Relaxed surfaces of TlBiHf4B8Ta2 (C2/c)

Miller indices refer to the conventional cell with roughly a = 4.6 Å, b = 44.1 Å, c = 6.3 Å, beta = 133.0°. A slab's termination, or an adsorbate's site, needn't be the most stable one. Unless it was free, the lattice is the bulk crystal's, which may come from another functional.

A (010) slab (16 B, 2 Bi, 8 Hf, 4 Ta and 2 Tl atoms), relaxed in r2SCAN with the first 22 atoms held:
32
Lattice="4.6075 0 0 -0.3332 4.5959 0 0 0 34.2592" pbc="T T F"
Hf 1.069 1.149 12.186
Hf 3.206 3.447 12.187
B 3.372 1.149 13.065
B 0.902 3.447 13.144
B 2.305 0.002 13.98
B 4.439 2.296 13.98
Hf 2.135 2.3 14.912
Hf -0.331 4.594 14.912
B 2.306 0.003 15.852
B 4.439 2.295 15.852
B 3.372 1.149 16.809
B 0.902 3.447 16.806
Ta 1.069 1.149 17.548
Ta 3.206 3.447 17.546
Ta 3.372 1.149 19.362
Ta 0.902 3.447 19.36
B 1.069 1.149 20.102
B 3.206 3.447 20.099
B 2.139 2.301 21.056
B 4.272 4.593 21.056
Hf 2.302 0.002 21.996
Hf -0.165 2.296 21.996
Tl 1.069 1.149 7.582
Tl 3.206 3.447 7.584
Bi 0.902 3.447 10.057
B 2.14 2.302 22.924
B 4.271 4.592 22.924
B 1.069 1.149 23.779
B 3.206 3.447 23.829
Hf 3.372 1.149 24.693
Hf 0.902 3.447 24.693
Bi 1.069 1.149 26.557

A (041) slab (80 B, 10 Bi, 40 Hf, 20 Ta and 10 Tl atoms), relaxed in r2SCAN:
160
Lattice="4.6075 0 0 1.6373 23.7473 0 0 0 36.2612" pbc="T T F"
Bi 3.197 4.488 7.232
B 4.338 7.918 8.023
B 0.77 10.992 8.132
Hf 0.892 5.895 8.299
Hf 1.963 8.775 8.325
Tl 3.708 1.573 8.443
Ta 3.068 11.549 8.375
B 3.209 6.726 8.544
B 4.281 9.603 8.512
B 5.218 18.079 8.636
B 4.162 15.052 8.697
Hf 1.787 15.956 8.907
Hf 2.85 18.784 8.877
Ta 5.346 13.146 9.122
B 4.098 16.787 9.143
B 3.033 13.829 9.212
B 2.143 6.975 10.031
B 3.206 10.003 10.139
Tl 2.986 23.608 10.273
Hf 3.376 4.86 10.359
Hf 4.442 7.82 10.446
Ta 0.906 10.656 10.457
B 3.02 17.186 10.604
B 1.065 5.686 10.706
B 1.959 14.294 10.739
B 2.137 8.665 10.763
Hf 5.307 18.076 10.993
Hf 4.257 15.162 11.123
Ta 3.193 12.315 11.15
B 1.942 16.014 11.398
B 5.499 12.983 11.451
Bi 3.57 1.987 11.63
Bi 2.993 19.999 11.672
B 4.611 6.044 12.147
B 1.076 9.082 12.254
Hf 1.247 3.942 12.447
Hf 2.311 6.899 12.52
Ta 3.37 9.764 12.535
Tl 5.405 22.485 12.551
B 3.541 4.828 12.858
B 4.611 7.757 12.894
B 4.43 13.43 12.867
B 5.5 16.446 12.857
Hf 2.125 14.307 13.227
Hf 3.185 17.252 13.171
Ta 1.061 11.43 13.26
B 3.361 12.107 13.551
B 4.424 15.162 13.574
B 2.472 5.124 14.243
B 3.544 8.17 14.336
Hf 3.708 3.022 14.549
Hf 4.777 5.977 14.614
Ta 1.238 8.852 14.633
Tl 3.238 21.549 14.788
B 1.408 3.821 14.915
B 2.47 6.838 14.994
B 2.298 12.538 14.979
B 3.367 15.492 14.97
Hf 4.601 13.41 15.339
Hf 5.669 16.368 15.319
Ta 3.533 10.525 15.35
B 1.228 11.208 15.648
B 2.295 14.269 15.704
Bi 3.883 0.223 15.842
Bi 3.363 18.24 16.091
B 0.339 4.195 16.334
B 1.404 7.256 16.428
Hf 1.576 2.086 16.674
Hf 2.64 5.051 16.713
Ta 3.706 7.94 16.726
Tl 5.68 20.705 17.035
B 3.875 2.965 17.051
B 4.944 5.918 17.086
B 4.775 11.633 17.073
B 1.233 14.654 17.124
Ta 1.4 9.611 17.445
Hf 2.467 12.498 17.45
Hf 3.537 15.462 17.469
B 3.703 10.3 17.741
B 4.77 13.357 17.814
B 2.808 3.274 18.447
B 3.875 6.332 18.52
Hf 4.041 1.169 18.793
Hf 0.503 4.133 18.811
Ta 1.57 7.021 18.816
B 1.737 1.977 19.137
B 2.803 4.998 19.189
B 2.634 10.713 19.176
B 3.702 13.667 19.211
Tl 3.535 19.673 19.227
Ta 3.871 8.692 19.535
Hf 4.938 11.581 19.548
Hf 1.394 14.545 19.588
B 1.566 9.376 19.833
B 2.632 12.437 19.927
Bi 5.852 22.139 20.171
Bi 3.695 16.409 20.419
B 0.675 2.363 20.557
B 1.742 5.423 20.613
Hf 1.909 0.263 20.942
Hf 2.977 3.221 20.922
Ta 4.045 6.106 20.911
B 4.211 1.14 21.291
B 0.672 4.094 21.283
B 5.108 9.793 21.267
B 1.562 12.811 21.346
Tl 1.369 18.83 21.473
Ta 1.733 7.78 21.629
Hf 2.801 10.655 21.647
Hf 3.87 13.609 21.712
B 4.034 8.462 21.925
B 5.105 11.508 22.018
B 3.153 1.469 22.687
B 4.216 4.525 22.711
Hf 0.845 2.324 23.034
Ta 1.909 5.202 23.001
Hf 6.03 23.127 23.09
B 2.077 0.185 23.404
B 3.147 3.201 23.394
B 2.967 8.875 23.367
B 4.037 11.804 23.403
Ta 4.207 6.868 23.726
Hf 5.267 9.733 23.741
Tl 3.81 17.894 23.71
Hf 1.723 12.689 23.814
B 1.895 7.55 24.007
B 2.966 10.588 24.114
Bi 4.008 14.644 24.631
Bi 1.615 20.38 24.589
B 2.079 3.648 24.81
B 1.028 0.618 24.863
Hf 3.321 1.469 25.138
Ta 4.385 4.316 25.111
Hf 3.908 22.303 25.268
B 1.011 2.337 25.522
B 0.833 7.966 25.498
B 1.905 10.946 25.555
B 6.195 23.193 25.657
Ta 2.064 5.976 25.804
Hf 3.135 8.811 25.815
Hf 4.202 11.771 25.902
Tl 1.622 16.771 25.989
B 4.372 6.628 26.122
B 0.827 9.657 26.231
B 4.545 2.802 27.049
Ta 2.231 3.485 27.139
B 5.117 23.592 27.119
Hf 1.183 0.676 27.354
Hf 1.757 21.595 27.384
B 3.415 1.579 27.564
B 3.997 22.299 27.626
B 3.297 7.028 27.749
B 4.369 9.906 27.718
Tl 3.869 15.059 27.818
Ta 4.51 5.083 27.886
Hf 1.007 7.857 27.936
Hf 2.078 10.737 27.962
B 2.2 5.64 28.129
B 3.239 8.714 28.238
Bi 4.381 12.144 29.029

A (13-1) slab (48 B, 6 Bi, 24 Hf, 12 Ta and 6 Tl atoms), relaxed in r2SCAN with the first 34 atoms held:
96
Lattice="4.6079 0 0 0.4998 22.9556 0 0 0 27.626" pbc="T T F"
B 4.705 20.758 11.359
Tl 4.372 3.789 11.883
B 4.539 9.862 12.38
B 4.705 17.187 12.483
Bi 2.068 1.274 12.675
Hf 2.235 8.949 12.668
B 3.467 12.791 12.665
Ta 2.401 16.484 12.705
B 3.638 20.229 12.728
Hf 1.164 11.893 12.943
Hf 1.335 19.342 13.011
B 3.468 11.006 13.227
Bi 4.539 7.006 13.28
Ta 4.705 14.751 13.25
B 3.64 18.444 13.29
Hf 4.872 22.286 13.287
B 2.401 14.048 13.471
B 2.568 21.373 13.575
Tl 2.235 4.49 14.072
B 2.401 10.477 14.596
B 2.568 17.88 14.674
Hf 4.705 9.639 14.859
B 1.336 13.48 14.853
Ta 4.872 17.172 14.897
B 1.497 20.92 14.923
Hf 3.639 12.585 15.139
Hf 3.801 20.031 15.2
B 1.335 11.695 15.415
Ta 2.568 15.443 15.441
Hf 2.235 0.02 15.479
B 1.496 19.135 15.486
B 4.872 14.735 15.664
B 5.039 22.138 15.743
Tl 4.705 5.169 16.267
Tl 4.14 1.837 7.566
B 4.265 8.569 8.022
Hf 1.892 7.794 8.207
B 4.418 15.695 8.213
Bi 2.26 22.569 8.154
B 3.208 11.532 8.391
Ta 2.108 15.115 8.404
B 3.367 18.795 8.437
Bi 4.21 5.996 8.485
Hf 0.832 10.618 8.53
Hf 1.002 17.91 8.636
B 3.135 9.756 8.708
B 3.314 17.046 8.736
Hf 4.53 20.797 8.907
B 2.081 12.728 8.994
Ta 4.393 13.42 8.961
B 2.253 19.902 9.13
Tl 1.958 2.989 9.693
B 2.059 9.176 10.143
B 2.24 16.49 10.304
Hf 4.357 8.308 10.444
B 1.005 12.128 10.474
Ta 4.547 15.796 10.549
B 1.171 19.519 10.529
Hf 3.3 11.221 10.785
Hf 3.478 18.633 10.85
B 0.987 10.342 10.992
Ta 2.232 14.072 11.066
B 1.163 17.754 11.074
Hf 2.404 21.585 11.065
B 4.538 13.367 11.299
B 0.272 11.275 16.787
B 0.426 18.547 16.844
Hf 2.563 10.331 17.092
B 3.803 14.179 17.071
Ta 2.732 17.845 17.079
Bi 2.45 2.675 17.184
B 3.981 21.569 17.156
Hf 1.492 13.308 17.289
Hf 1.665 20.692 17.362
B 3.789 12.429 17.601
Ta 0.419 16.126 17.599
Hf 0.12 0.645 17.731
Bi 0.246 8.312 17.72
B 3.969 19.784 17.669
B 2.726 15.434 17.841
B 2.903 22.655 18.05
Tl 2.49 6.125 18.746
B 2.697 11.934 18.982
Hf 0.423 11.118 19.168
Ta 0.572 18.474 19.179
B 2.89 19.172 19.157
B 1.646 14.844 19.41
Hf 3.958 13.989 19.501
B 1.818 22.125 19.462
Hf 4.136 21.278 19.633
B 1.594 13.08 19.692
Ta 2.85 16.789 19.755
B 1.755 20.35 19.764
Hf 2.566 1.156 19.866
B 0.546 16.197 19.931
B 0.197 0.423 20.073

A (001) slab (48 B, 6 Bi, 24 Hf, 12 Ta and 6 Tl atoms), relaxed in r2SCAN:
96
Lattice="4.6075 0 0 -2.3037 21.8962 0 0 0 28.7938" pbc="T T F"
Hf 2.132 14.443 7.603
B -0.098 13.563 7.694
B -0.109 15.282 7.654
Tl 1.137 21.393 8.347
Bi -1.233 19.037 8.502
B -1.239 12.571 8.617
B -1.24 16.191 8.604
Hf 3.359 4.813 8.662
B 1.108 5.574 8.69
B 1.097 9.523 8.725
Ta 3.402 10.139 8.728
Hf 1.053 17.116 8.664
Ta 1.083 11.9 8.8
B -0.007 6.549 9.634
B 0.001 8.427 9.639
Hf 2.299 7.49 9.689
B 2.299 13.579 9.874
Hf -0.003 14.497 9.931
B 2.297 15.411 9.856
Bi 3.506 2.575 10.777
B 3.53 5.706 10.839
Tl -1.054 21.864 10.788
Hf 1.217 4.704 10.869
B 3.545 9.342 10.93
Hf -1.071 17.231 10.947
Ta 1.24 10.092 10.98
Ta -1.069 11.898 11.004
B 1.236 12.628 11.031
B 1.231 16.364 10.989
B 2.447 6.503 11.992
Hf 0.159 7.427 12.012
B 2.463 8.359 12.031
B 0.164 13.587 12.175
Hf 2.463 14.531 12.182
B 0.168 15.468 12.177
Hf 3.689 4.667 13.127
Tl 3.697 0.087 13.174
B 1.391 5.56 13.167
B 1.402 9.3 13.225
Ta -0.907 10.053 13.24
Ta 1.408 11.88 13.287
B -0.899 12.622 13.303
B -0.897 16.301 13.334
Hf 1.409 17.235 13.324
Bi -0.889 19.225 13.279
B 0.323 6.45 14.31
Hf 2.636 7.382 14.317
B 0.331 8.327 14.336
B 2.639 13.569 14.458
Hf 0.335 14.514 14.477
B 2.647 15.447 14.484
Bi 3.859 2.671 15.515
Hf 1.562 4.662 15.47
B 3.867 5.595 15.46
B -0.738 9.275 15.491
Ta 1.562 10.016 15.507
Ta -0.73 11.844 15.553
B 1.569 12.596 15.569
B 1.579 16.336 15.626
Tl -0.727 21.809 15.62
Hf -0.719 17.229 15.667
B 2.803 6.428 16.617
Hf 0.507 7.365 16.612
B 2.807 8.309 16.619
B 0.507 13.537 16.763
Hf 2.811 14.469 16.781
B 0.524 15.393 16.802
Hf 4.042 4.665 17.847
B 1.739 5.532 17.805
B 1.734 9.268 17.763
Ta -0.568 9.999 17.789
Ta 1.73 11.804 17.814
B -0.575 12.554 17.864
Hf 1.753 17.192 17.924
Tl 4.025 0.032 18.006
B -0.56 16.19 17.955
Bi -0.536 19.321 18.017
B 0.673 6.485 18.938
Hf 2.973 7.4 18.863
B 0.671 8.317 18.92
Hf 0.671 14.406 19.105
B 2.969 13.469 19.154
B 2.977 15.347 19.16
Ta 1.887 9.996 19.994
Hf 1.917 4.78 20.13
Ta -0.432 11.757 20.065
B 1.873 12.373 20.069
B 1.862 16.323 20.103
Hf -0.388 17.083 20.132
B -0.398 5.705 20.19
B -0.399 9.325 20.176
Bi 4.203 2.859 20.292
Tl 1.833 0.504 20.447
B 3.079 6.614 21.14
B 3.068 8.334 21.1
Hf 0.838 7.453 21.191

A (110) slab (64 B, 8 Bi, 32 Hf, 16 Ta and 8 Tl atoms), relaxed in r2SCAN:
128
Lattice="6.2763 0 0 -1.5689 21.9611 0 0 0 28.0497" pbc="T T F"
Bi 4.707 3.447 6.902
Tl 1.568 2.131 7.196
B 4.706 5.89 7.691
B 0.017 6.718 7.739
B 3.12 6.718 7.74
B 1.568 5.892 7.756
B 0.003 8.494 7.97
B 3.135 8.49 7.976
B 1.569 9.368 8.2
B 4.707 9.372 8.207
Ta 1.553 11.8 8.371
Ta 4.722 11.799 8.369
Hf -0.001 14.482 8.433
Hf 3.138 14.46 8.446
Hf 1.593 17.115 8.732
Hf 4.682 17.114 8.729
Hf 0.032 4.725 9.095
Hf 3.105 4.726 9.097
Hf 4.707 7.355 9.534
Hf 1.568 7.383 9.578
Tl 4.707 1.551 9.685
Ta -0.003 9.955 9.821
Ta 3.139 9.954 9.815
B -0.001 12.466 10.001
B 3.137 12.464 9.992
B 1.562 13.41 10.026
B 4.713 13.41 10.024
B 1.565 15.236 10.182
B 4.71 15.237 10.182
B 3.137 16.064 10.248
B -0.001 16.161 10.266
Bi 3.138 19.18 10.422
Bi 1.569 2.415 10.691
B 4.706 5.332 10.997
B 1.569 5.417 10.996
B -0.006 6.225 11.095
B 3.143 6.225 11.093
B -0.007 8.09 11.306
B 3.144 8.093 11.304
B 1.568 9.029 11.423
B 4.707 9.034 11.423
Ta 1.567 11.604 11.622
Ta 4.709 11.605 11.621
Hf -0.001 14.231 11.818
Hf 3.138 14.222 11.819
Hf 1.588 16.941 11.988
Hf 4.687 16.941 11.987
Tl 1.556 21.536 12.224
Tl 4.718 21.531 12.232
Hf 0 4.277 12.602
Hf 3.137 4.277 12.601
Hf 1.569 6.981 12.88
Hf 4.707 6.98 12.88
Ta -0.003 9.63 13.136
Ta 3.14 9.627 13.134
B -0.001 12.209 13.336
B 3.138 12.204 13.335
B 1.569 13.159 13.419
B 4.706 13.16 13.419
B 1.571 15.035 13.578
B 4.704 15.035 13.578
B -0.001 15.877 13.647
B 3.138 15.928 13.655
Bi -0.001 18.773 13.897
Bi 4.707 2.151 14.152
B 1.568 4.996 14.394
B 4.707 5.048 14.403
B 0.002 5.889 14.472
B 3.135 5.889 14.471
B 0 7.765 14.63
B 3.137 7.766 14.631
B 1.568 8.721 14.714
B 4.707 8.716 14.714
Ta 1.566 11.298 14.916
Ta 4.709 11.295 14.914
Hf -0.001 13.945 15.17
Hf 3.137 13.943 15.17
Hf 1.569 16.647 15.449
Hf 4.706 16.647 15.448
Tl 1.581 21.349 15.825
Tl 4.696 21.355 15.818
Hf 0.019 3.984 16.063
Hf 3.118 3.984 16.061
Hf 1.568 6.702 16.231
Hf 4.707 6.693 16.231
Ta -0.003 9.32 16.429
Ta 3.139 9.321 16.428
B -0.001 11.89 16.627
B 3.138 11.895 16.626
B 1.562 12.832 16.745
B 4.713 12.835 16.744
B 1.563 14.699 16.957
B 4.712 14.7 16.955
B 3.137 15.508 17.054
B 0 15.593 17.053
Bi 3.137 18.509 17.358
Bi 1.568 1.745 17.627
B 4.707 4.764 17.783
B 1.569 4.86 17.802
B -0.004 5.688 17.868
B 3.141 5.689 17.868
B -0.007 7.514 18.026
B 3.144 7.514 18.024
B 4.707 8.459 18.049
B 1.569 8.46 18.057
Ta 1.567 10.97 18.234
Ta 4.709 10.97 18.228
Tl -0.001 19.373 18.365
Hf 3.138 13.541 18.471
Hf -0.001 13.57 18.516
Hf 1.601 16.199 18.953
Hf 4.675 16.199 18.954
Hf 0.024 3.811 19.32
Hf 3.114 3.809 19.317
Hf 4.707 6.442 19.617
Hf 1.568 6.465 19.604
Ta -0.016 9.125 19.681
Ta 3.153 9.124 19.679
B -0.001 11.552 19.842
B 3.137 11.557 19.85
B 1.571 12.434 20.074
B 4.703 12.43 20.079
B 1.586 14.206 20.309
B 4.689 14.206 20.31
B 3.138 15.033 20.294
B 0 15.035 20.359
Tl 3.138 18.793 20.854
Bi -0.001 17.477 21.148

A (11-2) slab (64 B, 8 Bi, 32 Hf, 16 Ta and 8 Tl atoms), relaxed in r2SCAN with the first 50 atoms held:
128
Lattice="6.7478 0 0 1.6868 21.9523 0 0 0 27.1427" pbc="T T F"
Ta 3.374 11.936 11.289
Ta 6.748 11.938 11.289
B 1.688 13.627 11.413
B 5.06 13.628 11.406
B 1.687 15.494 11.546
B 5.061 15.495 11.541
Hf 3.374 17.284 11.672
Hf 6.748 17.284 11.672
Tl 5.061 0.006 12.007
Tl 3.374 21.947 12.006
Hf 1.687 4.669 12.341
Hf 5.061 4.668 12.341
B 3.374 6.458 12.472
B 6.748 6.458 12.466
B 3.375 8.325 12.606
B 6.747 8.325 12.599
Ta 1.687 10.014 12.724
Ta 5.061 10.016 12.724
B 1.687 12.561 12.906
B 5.061 12.564 12.907
Hf 3.377 14.453 13.042
Hf 6.745 14.453 13.042
B 5.061 16.217 13.168
B 1.687 16.295 13.174
Bi 5.061 19.204 13.382
Bi 6.748 2.524 13.76
B 3.374 5.433 13.969
B 6.748 5.511 13.974
Hf 1.684 7.275 14.101
Hf 5.064 7.275 14.101
B 3.374 9.167 14.236
B 6.748 9.164 14.236
Ta 3.374 11.714 14.419
Ta 6.748 11.712 14.419
B 1.686 13.404 14.536
B 5.062 13.403 14.543
B 1.687 15.27 14.671
B 5.061 15.27 14.676
Hf 3.374 17.059 14.802
Hf 6.748 17.06 14.802
Tl 3.374 21.734 15.137
Tl 6.748 21.722 15.136
Hf 1.687 4.444 15.471
Hf 5.061 4.445 15.471
B 3.374 6.234 15.597
B 6.748 6.234 15.602
B 3.373 8.101 15.729
B 6.749 8.1 15.736
Ta 1.687 9.792 15.854
Ta 5.061 9.79 15.854
Tl 3.374 4.708 5.753
Bi 6.748 3.864 6.908
B 6.748 6.18 7.697
B 3.374 6.161 7.771
Hf 1.694 7.884 7.773
Hf 5.054 7.884 7.772
B 3.374 9.7 8.129
B 6.747 9.695 8.129
Ta 3.373 12.154 8.239
Ta 6.748 12.15 8.241
B 1.686 13.76 8.31
B 5.061 13.771 8.311
B 1.687 15.621 8.437
B 5.061 15.6 8.44
Hf 3.383 17.217 8.465
Hf 6.738 17.218 8.468
Hf 1.716 5.043 9.067
Hf 5.032 5.042 9.067
B 6.748 6.762 9.326
B 3.374 6.813 9.351
B 3.374 8.603 9.485
B 6.748 8.58 9.468
Ta 1.686 10.292 9.593
Ta 5.061 10.291 9.59
Tl 6.749 2.065 9.734
B 1.687 12.742 9.798
B 5.06 12.741 9.794
Hf 3.376 14.62 9.864
Hf 6.746 14.619 9.863
B 1.686 16.413 10.038
B 5.061 16.475 10.046
Bi 1.688 19.25 10.008
Bi 3.373 2.821 10.558
B 6.748 5.698 10.801
B 3.374 5.775 10.819
Hf 1.687 7.526 10.973
Hf 5.061 7.525 10.974
B 3.374 9.398 11.139
B 6.747 9.389 11.132
B 1.687 12.33 16.003
B 5.061 12.339 16.011
Hf 3.374 14.202 16.169
Hf 6.748 14.203 16.169
B 1.687 15.953 16.323
B 5.061 16.03 16.342
Bi 1.688 18.907 16.584
Bi 3.373 2.478 17.134
B 3.375 5.315 17.105
B 6.748 5.253 17.097
Hf 1.685 7.108 17.279
Hf 5.063 7.109 17.279
B 3.374 8.986 17.345
B 6.749 8.987 17.348
Tl 5.06 19.663 17.409
Ta 3.375 11.436 17.55
Ta 6.747 11.437 17.552
B 1.687 13.125 17.658
B 5.061 13.148 17.674
B 1.687 14.915 17.791
B 5.061 14.966 17.817
Hf 3.345 16.685 18.075
Hf 6.777 16.686 18.076
Hf 1.678 4.512 18.678
Hf 5.07 4.51 18.675
B 3.374 6.107 18.706
B 6.748 6.128 18.703
B 3.375 7.968 18.833
B 6.747 7.957 18.832
Ta 1.688 9.574 18.904
Ta 5.061 9.578 18.902
B 1.687 12.028 19.014
B 5.062 12.033 19.013
Hf 3.367 13.844 19.37
Hf 6.754 13.844 19.371
B 5.061 15.548 19.445
B 1.687 15.567 19.371
Bi 5.061 17.864 20.234
Tl 1.687 17.02 21.39

A (061) slab (48 B, 6 Bi, 24 Hf, 12 Ta and 6 Tl atoms), relaxed in r2SCAN with the first 38 atoms held:
96
Lattice="4.6075 0 0 1.3041 25.8755 0 0 0 27.5423" pbc="T T F"
B 3.372 11.271 11.733
Hf 2.139 13.485 11.771
B 0.902 15.661 11.781
B 1.402 2.868 11.872
Hf 4.772 5.044 11.882
B 3.539 7.257 11.921
Hf 3.206 16.405 12.25
Ta 1.235 7.884 12.315
B 4.443 14.275 12.264
Bi 5.176 25.051 12.263
B 2.469 5.837 12.387
Tl 5.343 21.595 12.802
B 2.302 11.465 13.216
Hf 1.568 0.9 13.348
B 0.335 3.031 13.33
Ta 3.539 9.419 13.282
B 1.235 10.044 13.676
Hf 4.605 12.263 13.712
B 3.372 14.37 13.684
Hf 2.639 3.817 13.83
B 3.872 1.71 13.858
B 1.402 6.036 13.867
B 2.302 13.049 14.212
Hf 1.069 15.18 14.194
B 0.335 4.615 14.327
Ta 3.706 6.661 14.261
Tl 3.206 20.361 14.74
Ta 1.402 8.196 15.227
B 4.776 10.243 15.155
B 2.802 1.804 15.278
Bi 3.372 16.905 15.28
Hf 5.343 25.55 15.293
B 3.706 8.823 15.622
Hf 2.472 11.036 15.66
B 1.235 13.212 15.67
B 1.735 0.419 15.761
Hf 0.498 2.595 15.771
B 3.872 4.809 15.81
Hf 3.365 4.733 7.568
B 2.197 6.744 7.601
B 1.097 5.443 7.986
Hf 4.446 7.558 8.011
B 3.253 9.806 8.176
Bi 3.54 1.766 8.322
B 2.149 8.362 8.342
Ta 0.948 10.327 8.501
Tl 5.273 24.55 8.982
Hf 1.236 3.417 9.421
B 4.617 5.549 9.445
B 2.055 13.81 9.406
Ta 3.235 11.83 9.464
B 0.922 12.49 9.68
Hf 4.287 14.663 9.801
B 3.113 16.766 9.841
B 3.527 4.214 9.934
Hf 2.303 6.313 9.975
B 1.076 8.514 9.994
B 1.977 15.45 10.186
Hf 5.344 17.467 10.219
B 4.6 7.098 10.415
Ta 3.38 9.12 10.405
Tl 2.955 22.917 10.778
Bi 3.05 19.157 10.91
Ta 1.07 10.649 11.34
B 4.455 12.686 11.265
Hf 3.699 2.131 11.384
B 2.47 4.257 11.385
Ta 1.567 5.431 16.202
B 4.775 11.822 16.158
Hf 3.545 13.949 16.158
B 2.789 3.394 16.277
Bi 5.498 22.798 16.632
Tl 0.986 19.039 16.765
Ta 3.865 6.96 17.137
B 2.644 8.982 17.127
Hf 3.204 24.489 17.323
B 0.66 0.63 17.357
B 1.561 7.566 17.548
Hf 4.941 9.767 17.567
B 3.717 11.866 17.609
Hf 2.957 1.417 17.741
B 5.436 25.189 17.702
B 1.715 3.59 17.862
B 0.582 2.27 18.137
Ta 4.009 4.25 18.078
B 2.627 10.531 18.097
Hf 1.401 12.663 18.122
Tl 3.276 17.405 18.56
Ta 1.689 5.753 19.042
B 0.488 7.718 19.2
Bi 3.705 14.314 19.221
B 3.992 6.274 19.367
Hf 2.799 8.522 19.531
B 1.54 10.637 19.557
B 5.048 9.336 19.941
Hf 3.879 11.347 19.975

A (061) slab (80 B, 10 Bi, 40 Hf, 20 Ta and 10 Tl atoms), relaxed in r2SCAN with the first 38 atoms held:
160
Lattice="4.6075 0 0 1.3041 25.8755 0 0 0 35.3205" pbc="T T F"
B 3.706 8.823 15.622
Hf 2.472 11.036 15.66
B 1.235 13.212 15.67
B 1.735 0.419 15.761
Hf 0.498 2.595 15.771
B 3.872 4.809 15.81
Hf 3.539 13.956 16.139
Ta 1.568 5.435 16.204
B 4.776 11.827 16.153
Bi 5.509 22.602 16.152
B 2.802 3.388 16.276
Tl 1.069 19.146 16.691
B 2.635 9.016 17.105
B 0.668 0.582 17.219
Ta 3.872 6.97 17.171
Hf 3.206 24.326 17.238
B 1.568 7.595 17.565
Hf 4.939 9.814 17.601
B 3.706 11.921 17.573
Hf 2.972 1.368 17.719
B 5.509 25.136 17.748
B 1.735 3.587 17.756
Ta 4.039 4.212 18.15
B 2.635 10.6 18.101
Hf 1.402 12.731 18.083
B 0.668 2.166 18.216
Tl 3.539 17.912 18.629
B 0.502 7.795 19.044
Ta 1.735 5.747 19.117
Bi 3.706 14.456 19.169
Hf 5.676 23.101 19.182
B 4.439 25.231 19.167
B 4.039 6.374 19.511
Hf 2.806 8.587 19.549
B 1.568 10.763 19.559
Hf 0.831 0.146 19.66
B 4.205 2.36 19.699
B 3.372 23.845 19.65
Hf 3.373 4.697 7.591
B 2.199 6.714 7.617
B 1.102 5.417 8.006
Hf 4.448 7.528 8.03
B 3.248 9.765 8.187
Bi 3.532 1.722 8.294
B 2.152 8.33 8.344
Ta 0.941 10.283 8.509
Tl 5.353 24.573 8.859
Hf 1.236 3.394 9.428
B 2.033 13.729 9.387
B 4.618 5.535 9.465
Ta 3.221 11.77 9.48
B 0.909 12.425 9.685
Hf 4.265 14.578 9.743
B 3.087 16.681 9.737
B 3.531 4.207 9.952
Hf 2.308 6.3 9.995
B 1.072 8.492 10.017
B 1.96 15.367 10.119
Hf 5.324 17.385 10.104
B 4.603 7.084 10.437
Ta 3.376 9.094 10.426
Tl 3.009 22.994 10.651
Bi 3.036 19.078 10.779
B 4.44 12.644 11.265
Hf 3.703 2.119 11.372
B 2.472 4.254 11.39
Ta 1.062 10.622 11.363
B 0.886 15.587 11.663
B 3.367 11.241 11.762
Hf 2.127 13.44 11.788
B 1.402 2.872 11.864
Hf 4.774 5.045 11.891
B 3.545 7.249 11.962
B 4.42 14.242 12.197
Hf 3.181 16.346 12.153
Bi 5.209 24.97 12.224
Ta 1.235 7.879 12.349
B 2.468 5.836 12.401
Tl 5.426 21.502 12.491
B 2.297 11.451 13.235
Hf 1.574 0.892 13.339
B 0.334 3.02 13.327
Ta 3.535 9.414 13.304
B 1.229 10.034 13.695
Hf 4.6 12.26 13.724
B 3.374 14.365 13.672
Hf 2.643 3.808 13.829
B 3.874 1.706 13.856
B 1.405 6.027 13.88
B 2.293 13.046 14.211
Hf 1.052 15.162 14.15
B 0.336 4.609 14.326
Ta 3.708 6.652 14.276
Tl 3.226 20.324 14.508
Ta 1.399 8.195 15.236
B 4.777 10.24 15.168
Bi 3.348 16.902 15.185
B 2.803 1.807 15.277
Hf 5.343 25.556 15.276
B 0.5 9.375 20.043
Hf 3.872 11.502 20.045
Ta 1.904 2.988 20.085
Bi 1.26 20.155 20.136
B 3.134 0.942 20.152
Tl 1.381 16.734 20.813
Ta 4.202 4.53 21.044
B 2.968 6.573 20.995
B 2.314 24.012 21.11
Hf 3.556 21.896 21.17
B 1.898 5.155 21.441
Hf 0.661 7.374 21.492
B 4.037 9.476 21.464
B 2.074 1.148 21.625
B 1.233 22.693 21.649
Hf 4.615 24.797 21.597
Ta 4.376 1.768 22.017
B 2.97 8.162 21.993
Hf 1.729 10.29 21.981
B 2.31 25.607 22.086
Tl 3.789 15.556 22.829
B 0.835 5.347 22.92
Ta 2.069 3.304 22.971
Bi 4.006 12.087 23.096
B 4.795 22.816 23.123
Hf 1.427 20.711 23.168
B 4.366 3.933 23.358
Hf 3.137 6.137 23.43
B 1.901 8.31 23.456
Hf 2.48 23.617 23.532
B 5.848 25.816 23.559
B 3.721 21.471 23.658
B 0.832 6.929 23.93
Hf 4.208 9.063 23.949
Ta 2.242 0.56 23.957
B 4.775 24.414 24.055
Bi 1.572 17.98 24.541
Tl 1.598 14.063 24.669
Ta 4.535 2.088 24.894
B 3.308 4.098 24.883
Hf 3.891 19.673 25.216
B 2.647 21.69 25.201
B 2.231 2.69 25.304
Hf 0.995 4.882 25.325
B 4.38 6.975 25.368
B 1.52 20.377 25.583
Hf 4.95 22.48 25.577
B 3.699 24.633 25.635
Ta 1.387 25.287 25.84
B 3.293 5.647 25.856
Hf 2.067 7.788 25.892
B 2.574 23.329 25.933
Tl 3.862 12.484 26.461
Ta 2.362 0.899 26.812
B 1.151 2.852 26.976
Bi 4.379 9.46 27.026
B 4.663 1.417 27.134
Hf 3.463 3.655 27.29
B 2.202 5.765 27.314
B 1.104 4.469 27.703
Hf 4.538 6.485 27.729
